Relaxed structures from a DFT study of gaseous IrI(CO); name: carbonyliodoiridium

They can include metastable forms and fragments. An ion may have rearranged or come apart. Learned potentials proposed many of the starting structures.

The neutral form of IrI(CO) (1 C, 1 I, 1 Ir and 1 O atoms, triplet), relaxed in ωB97X-D3(BJ):
4
pbc="F F F"
Ir 0.476 -0.38 0.067
I 2.068 -1.934 1.344
C -0.861 0.8 -0.539
O -1.683 1.514 -0.872

The cation of IrI(CO) (1 C, 1 I, 1 Ir and 1 O atoms, charge +1, doublet), relaxed in ωB97X-D3(BJ):
4
pbc="F F F"
Ir -0.144 -0.379 1.241
I 1.763 -1.343 0.125
C -0.662 0.572 -0.222
O -0.956 1.15 -1.144

The anion of IrI(CO) (1 C, 1 I, 1 Ir and 1 O atoms, charge -1, doublet), relaxed in ωB97X-D3(BJ):
4
pbc="F F F"
Ir 0.003 -0.272 -0.464
I 0.025 -1.597 -2.722
C -0.009 0.639 1.09
O -0.018 1.23 2.096
